Relaxed surfaces of CoNi7 (Fm-3m)

Miller indices refer to the conventional cell with roughly a = 7.0 Å. A slab's termination, or an adsorbate's site, needn't be the most stable one. Unless it was free, the lattice is the bulk crystal's, which may come from another functional.

A (211) slab (5 Co and 35 Ni atoms, net moment 33.8 μB), relaxed in RPBE with the first 20 atoms held:
40
Lattice="5.0254 0 0 0 12.3096 0 0 0 20.5482" pbc="T T F"
Ni 1.259 6.075 5.861
Ni 3.767 6.075 5.861
Ni 1.246 12.247 5.875
Ni 3.779 12.247 5.875
Ni 0 4.082 6.521
Co 2.513 4.101 6.543
Ni 0 10.245 6.52
Ni 2.513 10.237 6.512
Ni 1.259 2.05 7.184
Ni 3.766 2.05 7.184
Ni 1.262 8.203 7.194
Ni 3.764 8.203 7.194
Co 0 0 7.936
Ni 2.513 0 7.936
Ni 0 6.155 7.936
Ni 2.513 6.155 7.936
Ni 1.256 4.103 8.661
Ni 3.769 4.103 8.661
Ni 1.256 10.258 8.661
Ni 3.769 10.258 8.661
Ni 0 2.061 9.354
Ni 2.513 2.06 9.357
Ni 0 8.22 9.354
Co 2.513 8.22 9.362
Ni 1.258 6.147 10.085
Ni 3.768 6.147 10.085
Ni 1.249 12.298 10.097
Ni 3.776 12.298 10.097
Co 0 4.111 10.885
Ni 2.513 4.098 10.858
Ni 0 10.251 10.881
Ni 2.513 10.266 10.871
Ni 1.259 2.059 11.507
Ni 3.767 2.059 11.507
Ni 1.266 8.213 11.498
Ni 3.76 8.213 11.498
Co 2.513 0.038 12.169
Ni 0 0.056 12.174
Ni 0 6.18 12.163
Ni 2.513 6.205 12.17

A (211) slab (5 Co and 35 Ni atoms, net moment 33.7 μB), relaxed in RPBE with the first 20 atoms held:
40
Lattice="5.0254 0 0 0 12.3096 0 0 0 20.5482" pbc="T T F"
Co 2.513 0.035 5.864
Ni 0 0.056 5.863
Ni 0 6.18 5.863
Ni 2.513 6.206 5.856
Ni 1.259 2.064 6.516
Ni 3.766 2.064 6.516
Ni 1.266 8.22 6.526
Ni 3.759 8.22 6.526
Co 0 4.113 7.156
Ni 2.513 4.101 7.184
Ni 0 10.256 7.166
Ni 2.513 10.268 7.174
Ni 1.256 0 7.936
Ni 3.769 0 7.936
Ni 1.256 6.155 7.936
Ni 3.769 6.155 7.936
Ni 0 2.052 8.661
Ni 2.513 2.052 8.661
Ni 0 8.206 8.661
Co 2.513 8.206 8.661
Ni 1.251 4.092 9.346
Ni 3.774 4.092 9.346
Ni 1.255 10.248 9.35
Ni 3.77 10.248 9.35
Co 0 0.003 10.124
Ni 2.513 0.014 10.091
Ni 0 6.171 10.096
Ni 2.513 6.169 10.086
Ni 1.262 8.21 10.85
Ni 3.763 8.21 10.85
Ni 1.259 2.055 10.861
Ni 3.766 2.055 10.861
Ni 0 4.091 11.497
Co 2.513 4.111 11.472
Ni 0 10.25 11.508
Ni 2.513 10.246 11.508
Ni 1.26 6.077 12.169
Ni 3.765 6.077 12.169
Ni 1.25 12.248 12.169
Ni 3.776 12.248 12.169

A (211) slab with H added as an adsorbate (5 Co, 1 H and 35 Ni atoms, net moment 33.6 μB), relaxed in RPBE with the first 20 atoms held:
41
Lattice="5.0254 0 0 0 12.3096 0 0 0 20.5482" pbc="T T F"
Co 2.513 0.035 5.864
Ni 0 0.056 5.863
Ni 0 6.18 5.863
Ni 2.513 6.206 5.856
Ni 1.259 2.064 6.516
Ni 3.766 2.064 6.516
Ni 1.266 8.22 6.526
Ni 3.759 8.22 6.526
Co 0 4.113 7.156
Ni 2.513 4.101 7.184
Ni 0 10.256 7.166
Ni 2.513 10.268 7.174
Ni 1.256 0 7.936
Ni 3.769 0 7.936
Ni 1.256 6.155 7.936
Ni 3.769 6.155 7.936
Ni 0 2.052 8.661
Ni 2.513 2.052 8.661
Ni 0 8.206 8.661
Co 2.513 8.206 8.661
Ni 1.255 10.247 9.348
Ni 3.77 10.247 9.348
Ni 1.255 4.093 9.351
Ni 3.771 4.093 9.351
Ni 2.513 0.009 10.089
Ni 0 6.175 10.095
Ni 2.513 6.168 10.081
Co 0 12.308 10.123
Ni 1.259 8.205 10.847
Ni 3.766 8.205 10.847
Ni 1.262 2.049 10.857
Ni 3.764 2.049 10.857
Ni 0 4.072 11.481
Co 2.513 4.094 11.514
Ni 0 10.249 11.506
Ni 2.513 10.242 11.503
Ni 1.249 6.071 12.178
Ni 3.777 6.071 12.178
Ni 1.251 12.244 12.164
Ni 3.775 12.244 12.164
H 2.513 5.271 12.954

A (211) slab with H added as an adsorbate (5 Co, 1 H and 35 Ni atoms, net moment 33.6 μB), relaxed in RPBE with the first 20 atoms held:
41
Lattice="5.0254 0 0 0 12.3096 0 0 0 20.5482" pbc="T T F"
Co 2.513 0.035 5.864
Ni 0 0.056 5.863
Ni 0 6.18 5.863
Ni 2.513 6.206 5.856
Ni 1.259 2.064 6.516
Ni 3.766 2.064 6.516
Ni 1.266 8.22 6.526
Ni 3.759 8.22 6.526
Co 0 4.113 7.156
Ni 2.513 4.101 7.184
Ni 0 10.256 7.166
Ni 2.513 10.268 7.174
Ni 1.256 0 7.936
Ni 3.769 0 7.936
Ni 1.256 6.155 7.936
Ni 3.769 6.155 7.936
Ni 0 2.052 8.661
Ni 2.513 2.052 8.661
Ni 0 8.206 8.661
Co 2.513 8.206 8.661
Ni 1.256 10.248 9.35
Ni 3.77 10.248 9.35
Ni 1.248 4.092 9.356
Ni 3.778 4.092 9.356
Ni 2.513 0.011 10.092
Ni 0 6.172 10.089
Ni 2.513 6.17 10.084
Co 0 12.307 10.124
Ni 1.266 8.206 10.847
Ni 3.759 8.206 10.847
Ni 1.256 2.05 10.858
Ni 3.77 2.05 10.858
Ni 0 4.079 11.545
Co 2.513 4.089 11.459
Ni 0 10.247 11.505
Ni 2.513 10.246 11.506
Ni 1.272 6.071 12.183
Ni 3.754 6.071 12.183
Ni 1.249 12.245 12.167
Ni 3.776 12.245 12.167
H 0 5.24 12.93

A (211) slab with H added as an adsorbate (5 Co, 1 H and 35 Ni atoms, net moment 33.7 μB), relaxed in RPBE with the first 20 atoms held:
41
Lattice="5.0254 0 0 0 12.3096 0 0 0 20.5482" pbc="T T F"
Ni 1.259 6.075 5.861
Ni 3.767 6.075 5.861
Ni 1.246 12.247 5.875
Ni 3.779 12.247 5.875
Ni 0 4.082 6.521
Co 2.513 4.101 6.543
Ni 0 10.245 6.52
Ni 2.513 10.237 6.512
Ni 1.259 2.05 7.184
Ni 3.766 2.05 7.184
Ni 1.262 8.203 7.194
Ni 3.764 8.203 7.194
Co 0 0 7.936
Ni 2.513 0 7.936
Ni 0 6.155 7.936
Ni 2.513 6.155 7.936
Ni 1.256 4.103 8.661
Ni 3.769 4.103 8.661
Ni 1.256 10.258 8.661
Ni 3.769 10.258 8.661
Ni 2.517 2.06 9.362
Ni 5.021 2.06 9.364
Ni 0.001 8.221 9.353
Co 2.513 8.22 9.36
Ni 1.258 6.148 10.085
Ni 3.768 6.152 10.084
Ni 1.254 12.295 10.094
Ni 3.773 12.294 10.092
Ni 2.518 4.104 10.853
Co 5.02 4.114 10.886
Ni 0.006 10.252 10.877
Ni 2.512 10.273 10.869
Ni 1.261 2.08 11.488
Ni 1.268 8.213 11.496
Ni 3.76 8.217 11.495
Ni 3.765 2.067 11.557
Co 2.492 0.047 12.183
Ni 0.011 0.069 12.184
Ni 0 6.183 12.16
Ni 2.514 6.207 12.168
H 3.799 0.937 12.946

A (211) slab with OH added as an adsorbate (5 Co, 1 H, 35 Ni and 1 O atoms, net moment 34 μB), relaxed in RPBE with the first 20 atoms held:
42
Lattice="5.0254 0 0 0 12.3096 0 0 0 20.5482" pbc="T T F"
Ni 1.259 6.075 5.861
Ni 3.767 6.075 5.861
Ni 1.246 12.247 5.875
Ni 3.779 12.247 5.875
Ni 0 4.082 6.521
Co 2.513 4.101 6.543
Ni 0 10.245 6.52
Ni 2.513 10.237 6.512
Ni 1.259 2.05 7.184
Ni 3.766 2.05 7.184
Ni 1.262 8.203 7.194
Ni 3.764 8.203 7.194
Co 0 0 7.936
Ni 2.513 0 7.936
Ni 0 6.155 7.936
Ni 2.513 6.155 7.936
Ni 1.256 4.103 8.661
Ni 3.769 4.103 8.661
Ni 1.256 10.258 8.661
Ni 3.769 10.258 8.661
Ni 5.021 2.05 9.349
Ni 2.512 2.052 9.352
Ni 0 8.221 9.356
Co 2.512 8.222 9.364
Ni 1.256 6.145 10.085
Ni 3.766 6.148 10.085
Ni 1.252 12.302 10.118
Ni 3.775 12.297 10.133
Ni 2.515 4.098 10.859
Co 5.02 4.112 10.887
Ni 5.021 10.247 10.86
Ni 2.516 10.263 10.852
Ni 3.753 2.048 11.489
Ni 1.248 2.08 11.465
Ni 1.265 8.209 11.494
Ni 3.758 8.209 11.499
Ni 2.51 6.203 12.169
Ni 5.024 6.181 12.162
Co 2.525 0.022 12.262
Ni 4.986 0.024 12.268
O 1.271 12.004 13.685
H 1.261 11.065 13.943

A (211) slab with OH added as an adsorbate (5 Co, 1 H, 35 Ni and 1 O atoms, net moment 33.9 μB), relaxed in RPBE with the first 20 atoms held:
42
Lattice="5.0254 0 0 0 12.3096 0 0 0 20.5482" pbc="T T F"
Ni 1.259 6.075 5.861
Ni 3.767 6.075 5.861
Ni 1.246 12.247 5.875
Ni 3.779 12.247 5.875
Ni 0 4.082 6.521
Co 2.513 4.101 6.543
Ni 0 10.245 6.52
Ni 2.513 10.237 6.512
Ni 1.259 2.05 7.184
Ni 3.766 2.05 7.184
Ni 1.262 8.203 7.194
Ni 3.764 8.203 7.194
Co 0 0 7.936
Ni 2.513 0 7.936
Ni 0 6.155 7.936
Ni 2.513 6.155 7.936
Ni 1.256 4.103 8.661
Ni 3.769 4.103 8.661
Ni 1.256 10.258 8.661
Ni 3.769 10.258 8.661
Ni 0 2.059 9.356
Ni 2.513 2.06 9.359
Co 2.514 8.211 9.363
Ni 5.022 8.211 9.351
Ni 1.256 6.145 10.098
Ni 3.767 6.145 10.136
Ni 1.25 12.297 10.097
Ni 3.776 12.295 10.098
Ni 2.513 4.094 10.841
Co 5.017 4.103 10.851
Ni 2.516 10.267 10.873
Ni 5.024 10.251 10.879
Ni 1.258 2.054 11.503
Ni 3.766 2.055 11.508
Ni 1.267 8.234 11.466
Ni 3.762 8.206 11.478
Co 2.512 0.037 12.169
Ni 0.001 0.055 12.174
Ni 5.007 6.123 12.257
Ni 2.533 6.16 12.266
O 1.256 5.873 13.679
H 1.269 4.935 13.944
